Relaxed structures from a DFT study of interstitial H in amorphous In-Ga-Zn oxide (In:Ga:Zn = 1:3:6)

They can include metastable forms and reference structures, such as a clean host or a free molecule. Learned potentials proposed many of the starting structures, and made any amorphous part.

A periodic cell (Ga21HIn7O84Zn42, charge -1), relaxed in r2SCAN:
155
Lattice="12.4726 0 0 0 12.4726 0 0 0 12.4726" pbc="T T T"
O 2.704 5.953 0.123
Zn 1.972 2.232 0.186
O 11.916 5.834 0.152
O 5.68 11.656 0.276
Ga 9.974 6.349 0.425
Zn 11.961 8.809 0.407
Ga 2.454 9.367 0.395
Zn 9.616 12.044 0.434
O 8.187 0.976 0.597
O 6.946 9.001 0.565
O 11.757 10.758 0.657
Ga 8.799 9.059 0.794
O 3.476 1.009 0.898
O 11.142 2.564 1.039
In 9.103 2.868 1.243
O 7.354 3.863 1.225
O 4.726 3.756 1.474
Zn 3.07 4.849 1.586
O 8.67 7.277 1.603
Zn 6.452 7.458 1.613
Zn 12.032 0.913 1.748
O 1.597 3.475 1.67
O 9.988 4.933 1.737
Zn 6.967 12.353 1.653
In 12.077 4.446 1.772
Ga 4.382 2.057 2.109
O 2.006 9.781 2.135
Zn 2.369 11.755 2.124
O 9.231 10.159 2.176
O 10.411 0.027 2.255
O 11.63 8.751 2.318
Ga 11.062 10.554 2.422
Ga 6.197 4.409 2.507
O 5.979 1.347 2.577
O 1.071 0.507 2.841
O 5.092 8.584 2.78
O 0.53 6.133 2.899
O 6.391 6.12 3.003
Zn 8.964 6.069 3.082
O 6.795 11.163 3.13
O 3.618 5.323 3.385
Ga 5.231 10.255 3.442
O 3.827 11.445 3.376
In 1.295 2.409 3.591
O 11.896 3.39 3.635
Ga 12.011 7.547 3.555
O 3.45 2.13 3.741
Zn 2.268 8.903 3.735
Zn 8.171 9.958 3.786
Zn 4.8 6.998 3.854
O 8.541 1.786 3.997
Zn 2.032 6.053 4.126
Ga 6.71 1.866 4.182
O 6.042 3.622 4.239
O 11.219 10.92 4.2
In 9.86 0.062 4.349
O 10.6 6.645 4.343
O 8.523 4.747 4.379
Zn 4.112 3.839 4.525
Zn 3.992 0.381 4.618
Zn 11.619 4.977 4.771
O 3.108 7.622 4.799
O 7.84 8.373 4.778
Zn 9.495 3.171 4.909
O 0.551 8.344 4.944
O 5.5 10.141 5.361
O 8.524 11.257 5.431
O 5.799 0.901 5.477
O 0.947 5.218 5.544
Zn 9.49 7.719 5.555
Zn 12.07 9.962 5.578
O 1.3 2.33 5.716
In 7.088 5.362 5.671
O 5.656 6.891 5.771
Zn 6.724 11.664 5.876
O 10.617 1.007 5.978
Ga 6.419 8.633 6.068
O 10.696 3.937 6.188
O 3.516 4.359 6.241
O 3.279 12.282 6.371
Zn 11.809 2.423 6.475
Zn 0.823 6.981 6.48
Zn 1.459 0.442 6.563
Ga 1.771 3.941 6.602
Zn 3.851 7.213 6.62
O 10.581 9.04 6.567
O 0.383 11.269 6.767
O 8.644 6.428 6.882
Zn 4.153 10.574 6.984
Zn 9.105 10.328 7.09
Zn 4.795 0.797 7.284
O 6.559 4.162 7.253
Zn 10.187 5.343 7.435
Zn 4.754 3.708 7.492
O 4.817 8.738 7.453
O 7.588 9.108 7.46
Zn 11.218 12.351 7.497
O 11.747 6.568 7.567
O 2.341 6.776 7.688
O 5.793 11.676 7.75
O 0.127 1.295 7.842
Ga 11.249 8.24 8.13
Ga 8.113 7.555 8.304
O 4.131 2.118 8.373
O 1.42 3.902 8.393
Zn 1.086 10.634 8.431
O 10.007 11.291 8.479
O 3.052 10.192 8.805
Zn 6.428 4.904 9.048
O 0.228 8.992 8.965
O 9.718 8.046 9.105
O 10.286 4.612 9.185
Zn 2.721 5.371 9.156
Ga 4.436 8.911 9.246
O 6.829 6.729 9.264
Zn 1.677 7.798 9.346
In 1.173 1.955 9.481
O 4.441 4.501 9.541
Zn 12.188 4.756 9.544
Ga 6.051 11.695 9.577
O 1.153 12.161 9.764
O 3.555 7.518 10.013
O 7.51 0.174 10.082
Ga 4.307 2.709 10.123
O 1.072 6.027 10.162
Zn 9.284 11.837 10.157
O 4.494 0.038 10.305
O 5.652 9.962 10.251
Zn 2.917 11.426 10.329
O 7.288 3.798 10.397
Ga 9.092 4.304 10.504
O 12.261 3.056 10.552
Zn 9.335 8.96 10.694
H 7.737 8.457 10.788
O 2.676 2.356 10.862
O 10.719 0.262 11.237
Zn 7.588 1.756 11.213
Zn 7.311 6.933 11.188
O 5.506 2.229 11.515
O 9.441 2.775 11.491
O 8.896 5.801 11.525
In 0.203 11.74 11.587
Ga 11.232 2.044 11.653
Zn 4.187 6.928 11.777
O 9.022 10.535 11.78
Ga 1.06 6.421 11.972
Ga 4.727 0.581 12.052
Zn 6.245 4.226 12.116
O 1.145 8.293 12.081
O 2.21 11.052 12.126
Ga 5.646 9.903 12.166
O 5.89 6.178 12.299
O 10.247 8.166 12.274
O 0.436 1.127 12.424
O 4.149 8.857 12.43

A periodic cell (Ga21HIn7O84Zn42, charge -1), relaxed in HSE06:
155
Lattice="12.4726 0 0 0 12.4726 0 0 0 12.4726" pbc="T T T"
O 2.709 5.956 0.12
Zn 1.976 2.217 0.171
O 11.93 5.828 0.161
O 5.686 11.665 0.258
Ga 9.984 6.349 0.428
Zn 11.97 8.818 0.437
Ga 2.457 9.373 0.388
Zn 9.613 12.05 0.435
O 8.19 0.99 0.594
O 6.951 9.013 0.564
O 11.774 10.77 0.679
Ga 8.8 9.056 0.795
O 3.493 1.032 0.877
O 11.132 2.57 1.031
In 9.106 2.888 1.191
O 7.359 3.859 1.233
O 4.739 3.758 1.476
Zn 3.076 4.84 1.574
O 8.67 7.272 1.592
Zn 6.447 7.465 1.607
Zn 6.953 12.362 1.648
O 1.599 3.472 1.654
O 9.998 4.933 1.733
Zn 12.009 0.915 1.757
In 12.084 4.444 1.766
Ga 4.387 2.062 2.099
O 2.016 9.764 2.134
O 9.231 10.147 2.179
Zn 2.321 11.718 2.21
O 10.391 0.028 2.27
O 11.637 8.763 2.344
Ga 11.047 10.559 2.43
Ga 6.204 4.408 2.514
O 5.972 1.344 2.582
O 5.095 8.586 2.789
O 1.052 0.516 2.853
O 0.518 6.133 2.908
O 6.38 6.12 2.989
Zn 8.967 6.063 3.076
O 6.786 11.159 3.122
O 3.608 5.319 3.376
Ga 5.231 10.252 3.448
O 3.823 11.433 3.396
In 1.31 2.414 3.571
O 11.934 3.395 3.611
Ga 12.002 7.541 3.562
O 3.447 2.128 3.723
Zn 2.236 8.889 3.747
Zn 4.796 6.995 3.849
Zn 8.163 9.967 3.789
O 8.521 1.769 4.063
Zn 2.028 6.041 4.126
Ga 6.698 1.863 4.184
O 6.037 3.614 4.229
O 11.216 10.936 4.201
O 10.596 6.64 4.342
In 9.852 0.064 4.361
O 8.493 4.764 4.393
Zn 4.115 3.84 4.508
Zn 3.999 0.386 4.616
Zn 11.627 4.963 4.756
O 3.1 7.611 4.797
O 7.848 8.378 4.784
O 0.549 8.345 4.942
Zn 9.429 3.182 4.956
O 5.508 10.139 5.364
O 8.521 11.261 5.432
O 5.793 0.901 5.476
O 0.948 5.212 5.549
Zn 9.494 7.716 5.563
Zn 12.061 9.97 5.576
O 1.291 2.329 5.692
In 7.091 5.389 5.697
O 5.664 6.902 5.77
Zn 6.722 11.67 5.88
O 10.612 0.998 5.981
Ga 6.43 8.636 6.063
O 10.693 3.934 6.173
O 3.512 4.32 6.23
Zn 11.809 2.409 6.439
O 3.277 12.288 6.365
Zn 1.453 0.437 6.546
Zn 0.827 6.966 6.485
Ga 1.77 3.925 6.591
Zn 3.848 7.245 6.616
O 10.581 9.045 6.567
O 0.385 11.266 6.771
O 8.651 6.43 6.891
Zn 4.162 10.581 6.986
Zn 9.104 10.329 7.094
Zn 4.792 0.788 7.279
O 6.559 4.178 7.251
Zn 10.201 5.338 7.432
Zn 4.755 3.715 7.492
O 4.818 8.744 7.46
O 7.59 9.099 7.459
Zn 11.224 12.36 7.503
O 11.74 6.582 7.553
O 2.349 6.769 7.69
O 0.14 1.302 7.83
O 5.797 11.677 7.756
Ga 11.248 8.245 8.125
Ga 8.122 7.559 8.308
O 4.169 2.117 8.372
O 1.419 3.889 8.379
Zn 1.078 10.634 8.44
O 10.001 11.305 8.476
O 3.053 10.212 8.792
O 0.234 8.982 8.951
Zn 6.429 4.899 9.054
Zn 2.706 5.354 9.142
O 9.723 8.061 9.099
O 10.293 4.608 9.183
Ga 4.426 8.933 9.245
O 6.862 6.716 9.269
Zn 1.676 7.784 9.345
In 1.162 1.949 9.471
O 4.436 4.497 9.526
Zn 12.192 4.74 9.562
Ga 6.048 11.699 9.58
O 1.128 12.166 9.773
O 3.55 7.551 10.02
O 7.509 0.17 10.078
Ga 4.3 2.709 10.112
O 1.073 6.019 10.17
Zn 9.288 11.836 10.16
O 4.493 0.036 10.306
O 5.65 9.969 10.252
Zn 2.905 11.443 10.316
O 7.301 3.802 10.405
O 12.26 3.033 10.547
Ga 9.101 4.303 10.496
Zn 9.354 8.938 10.711
O 2.666 2.352 10.834
H 7.742 8.458 10.809
O 10.725 0.259 11.248
Zn 7.586 1.757 11.197
Zn 7.329 6.913 11.191
O 5.5 2.236 11.498
O 9.451 2.773 11.474
O 8.926 5.793 11.524
In 0.206 11.747 11.605
Ga 11.237 2.034 11.656
Zn 4.185 6.942 11.777
O 9.044 10.53 11.782
Ga 4.732 0.588 12.042
Ga 1.067 6.423 11.976
Zn 6.243 4.229 12.126
O 1.145 8.287 12.103
O 2.192 11.032 12.095
Ga 5.651 9.909 12.165
O 5.89 6.182 12.289
O 10.261 8.164 12.293
O 0.428 1.125 12.44
O 4.155 8.871 12.441

A periodic cell (Ga21HIn7O84Zn42, charge -1), relaxed in r2SCAN:
155
Lattice="12.4726 0 0 0 12.4726 0 0 0 12.4726" pbc="T T T"
Zn 1.93 2.135 0.144
O 2.604 5.923 0.114
O 7.043 8.643 0.114
O 11.886 5.842 0.152
Ga 2.437 9.404 0.298
O 5.745 11.538 0.26
Zn 9.705 12.091 0.338
Ga 10.002 6.339 0.445
Zn 12.028 8.873 0.52
O 8.194 0.898 0.639
O 11.593 10.827 0.618
O 3.473 0.894 0.849
Ga 8.794 8.955 0.818
O 11.095 2.562 1.001
O 7.324 3.815 1.261
In 9.058 2.795 1.375
O 4.668 3.686 1.442
Zn 12.029 0.879 1.628
O 1.554 3.396 1.643
Zn 3.005 4.791 1.552
Zn 6.477 7.363 1.599
O 8.675 7.241 1.655
Zn 6.961 12.308 1.681
In 12.069 4.439 1.772
O 9.972 4.919 1.757
O 1.987 9.809 2.048
Ga 4.313 1.986 2.082
O 9.13 10.149 2.14
Zn 2.358 11.757 2.135
O 10.386 0.059 2.232
O 11.617 8.823 2.381
Ga 10.961 10.6 2.417
O 5.913 1.288 2.541
Ga 6.12 4.372 2.498
O 5.251 8.6 2.671
O 1.024 0.495 2.786
O 0.469 6.16 2.926
O 6.402 6.064 3.029
Zn 8.977 6.006 3.14
O 6.766 11.156 3.168
O 3.583 5.303 3.343
O 3.759 11.374 3.441
Ga 5.208 10.232 3.469
In 1.236 2.369 3.616
O 11.891 3.43 3.649
Ga 11.97 7.579 3.6
O 3.393 2.067 3.724
Zn 2.157 8.974 3.708
O 8.48 1.851 3.799
Zn 4.789 7.025 3.757
Zn 8.172 9.985 3.828
Ga 6.65 1.837 4.132
Zn 2.019 6.084 4.109
O 5.998 3.59 4.229
O 11.06 10.922 4.214
In 9.781 0.13 4.277
O 10.554 6.698 4.393
Zn 4.064 3.803 4.486
O 8.545 4.726 4.495
Zn 3.909 0.33 4.686
O 3.112 7.683 4.678
Zn 11.619 5.023 4.814
O 7.855 8.404 4.817
Zn 9.499 3.093 4.98
O 0.522 8.414 4.96
O 5.449 10.127 5.376
O 8.484 11.354 5.427
O 5.744 0.897 5.461
O 0.967 5.272 5.564
O 5.65 6.939 5.632
Zn 9.481 7.772 5.645
Zn 11.987 9.997 5.596
In 7.07 5.433 5.67
O 10.432 1.315 5.813
O 1.26 2.325 5.757
Zn 6.66 11.66 5.873
Ga 6.453 8.669 6.09
O 10.68 4.033 6.225
O 3.537 4.277 6.227
Zn 11.809 2.552 6.522
Zn 3.893 7.202 6.503
O 3.188 12.234 6.457
Ga 1.781 3.963 6.601
Zn 0.806 7.031 6.574
Zn 1.356 0.424 6.708
O 10.5 9.136 6.668
O 0.048 11.443 6.753
O 8.554 6.573 7.029
Zn 4.125 10.471 7.131
Zn 9.173 10.588 7.142
Zn 10.884 0.085 7.347
Zn 4.713 0.739 7.319
O 6.488 4.506 7.391
O 4.995 8.615 7.435
Zn 4.785 3.755 7.537
Zn 10.043 5.354 7.477
O 11.636 6.535 7.507
O 7.657 9.306 7.475
O 2.434 6.769 7.614
O 5.773 11.644 7.742
O 12.391 1.364 7.893
Ga 11.229 8.192 8.135
O 4.303 2.136 8.415
O 1.415 3.899 8.388
Ga 8.131 7.794 8.414
O 0.44 8.876 8.4
Zn 0.302 10.802 8.575
O 3.277 9.855 8.89
Zn 6.221 5.312 9.143
Zn 2.069 8.128 9.088
O 10.2 4.649 9.238
Zn 2.667 5.449 9.191
O 9.74 8.163 9.254
Ga 4.851 8.64 9.27
In 1.131 1.993 9.489
Zn 12.126 4.824 9.531
O 6.726 7.205 9.483
Ga 6.146 11.605 9.544
Zn 9.74 12.053 9.526
O 4.377 4.54 9.584
O 1.268 12.249 9.595
O 3.737 7.356 9.979
O 11.369 10.626 10.003
O 1.01 6.111 10.079
Zn 2.894 11.288 10.125
O 7.715 12.375 10.108
Ga 4.349 2.74 10.152
O 5.916 9.855 10.243
O 4.552 12.315 10.287
O 7.134 4.146 10.38
Ga 8.956 4.394 10.528
O 12.231 3.133 10.564
Zn 10.2 9.312 10.724
O 2.709 2.33 10.855
O 10.531 0.428 11.139
Zn 7.716 1.5 11.265
Zn 7.223 6.919 11.386
H 8.169 10.86 11.355
In 0.111 11.689 11.408
O 5.606 2.092 11.456
O 9.268 2.844 11.51
O 8.889 5.952 11.522
Ga 11.125 2.14 11.6
Zn 4.124 6.843 11.821
O 8.928 10.479 11.833
Ga 1.003 6.448 11.877
O 2.126 11.013 11.942
Ga 4.739 0.462 12.002
Zn 6.235 4.133 12.142
O 1.103 8.307 12.069
Ga 5.655 9.801 12.124
O 0.363 1.077 12.292
O 10.276 8.22 12.336
O 5.796 6.091 12.441
O 4.131 8.827 12.383

A periodic cell (Ga21HIn7O84Zn42, charge -1), relaxed in HSE06:
155
Lattice="12.4726 0 0 0 12.4726 0 0 0 12.4726" pbc="T T T"
Zn 1.932 2.12 0.125
O 2.613 5.931 0.116
O 7.051 8.652 0.114
O 11.898 5.841 0.161
O 5.752 11.543 0.244
Ga 2.438 9.405 0.299
Zn 9.696 12.097 0.346
Ga 10.014 6.343 0.446
Zn 12.031 8.885 0.543
O 8.194 0.921 0.637
O 11.605 10.841 0.642
O 3.487 0.911 0.834
Ga 8.799 8.947 0.821
O 11.099 2.568 0.994
In 9.071 2.837 1.285
O 7.327 3.814 1.268
O 4.682 3.689 1.446
Zn 3.013 4.784 1.544
Zn 12.011 0.87 1.637
O 1.558 3.395 1.622
O 8.682 7.234 1.645
Zn 6.466 7.365 1.593
O 9.984 4.917 1.747
Zn 6.95 12.321 1.676
In 12.08 4.441 1.767
Ga 4.318 1.991 2.072
O 1.992 9.794 2.05
O 9.126 10.139 2.14
O 10.366 0.06 2.245
Zn 2.328 11.734 2.181
O 11.611 8.831 2.4
Ga 10.944 10.602 2.425
O 5.903 1.282 2.549
Ga 6.129 4.366 2.51
O 5.246 8.596 2.679
O 1.016 0.504 2.792
O 0.465 6.168 2.926
O 6.391 6.061 3.014
Zn 8.978 5.993 3.133
O 6.756 11.148 3.154
O 3.572 5.297 3.34
Ga 5.208 10.226 3.47
O 3.753 11.358 3.453
In 1.253 2.375 3.59
O 11.936 3.442 3.628
Ga 11.963 7.576 3.602
O 3.391 2.067 3.706
Zn 2.139 8.965 3.719
Zn 4.792 7.017 3.764
Zn 8.16 9.988 3.83
O 8.449 1.818 3.891
Ga 6.629 1.827 4.142
Zn 2.014 6.079 4.108
O 5.989 3.575 4.22
O 11.053 10.938 4.214
In 9.769 0.131 4.287
O 10.554 6.69 4.385
Zn 4.065 3.804 4.478
O 8.515 4.737 4.506
Zn 3.906 0.33 4.678
O 3.11 7.674 4.679
Zn 11.625 5.012 4.805
O 7.856 8.408 4.826
Zn 9.437 3.09 5.026
O 0.518 8.419 4.952
O 5.455 10.121 5.375
O 8.476 11.354 5.428
O 5.725 0.887 5.463
O 0.97 5.269 5.569
O 5.66 6.943 5.646
Zn 9.482 7.762 5.643
Zn 11.977 10.006 5.594
O 1.267 2.334 5.727
In 7.086 5.46 5.706
O 10.44 1.302 5.81
Zn 6.653 11.661 5.876
Ga 6.454 8.669 6.094
O 10.674 4.022 6.207
O 3.541 4.252 6.225
Zn 11.822 2.537 6.463
Zn 3.887 7.228 6.5
O 3.186 12.241 6.451
Ga 1.788 3.957 6.592
Zn 0.807 7.021 6.575
Zn 1.353 0.423 6.693
O 10.498 9.134 6.659
O 0.056 11.438 6.758
O 8.571 6.568 7.034
Zn 4.123 10.483 7.122
Zn 9.157 10.565 7.13
Zn 10.899 0.101 7.344
Zn 4.714 0.736 7.308
O 6.502 4.502 7.393
O 4.983 8.626 7.439
Zn 4.793 3.762 7.539
Zn 10.066 5.342 7.476
O 11.629 6.55 7.49
O 7.65 9.283 7.478
O 2.434 6.771 7.617
O 5.771 11.641 7.749
O 12.418 1.38 7.869
Ga 11.224 8.197 8.125
O 4.367 2.133 8.419
O 1.43 3.89 8.377
Ga 8.141 7.782 8.418
O 0.425 8.878 8.407
Zn 0.289 10.806 8.585
O 3.253 9.875 8.881
Zn 2.049 8.121 9.086
O 10.21 4.652 9.242
Zn 6.238 5.295 9.153
Zn 2.661 5.441 9.184
O 9.746 8.179 9.246
Ga 4.795 8.686 9.265
In 1.131 1.992 9.471
O 6.771 7.17 9.489
Ga 6.137 11.605 9.547
Zn 9.735 12.056 9.541
O 4.38 4.537 9.577
Zn 12.132 4.809 9.559
O 1.251 12.264 9.606
O 3.729 7.381 9.982
O 11.383 10.629 10.03
Ga 4.349 2.738 10.145
O 1.013 6.101 10.095
Zn 2.88 11.308 10.126
O 7.702 12.373 10.111
O 5.897 9.855 10.24
O 4.549 12.312 10.292
O 7.152 4.132 10.395
Ga 8.967 4.398 10.525
O 12.238 3.106 10.555
Zn 10.204 9.312 10.728
O 2.704 2.329 10.828
O 10.527 0.429 11.153
Zn 7.703 1.504 11.259
Zn 7.244 6.922 11.387
H 8.18 10.87 11.354
In 0.11 11.687 11.419
O 5.598 2.094 11.45
O 9.287 2.846 11.497
O 8.909 5.944 11.527
Ga 11.145 2.123 11.604
Zn 4.125 6.86 11.82
O 8.929 10.483 11.833
Ga 1.012 6.452 11.887
O 2.108 10.996 11.93
Ga 4.744 0.466 11.997
O 1.103 8.302 12.093
Ga 5.662 9.804 12.121
Zn 6.237 4.151 12.15
O 0.355 1.066 12.304
O 10.284 8.225 12.344
O 5.802 6.106 12.428
O 4.135 8.844 12.39
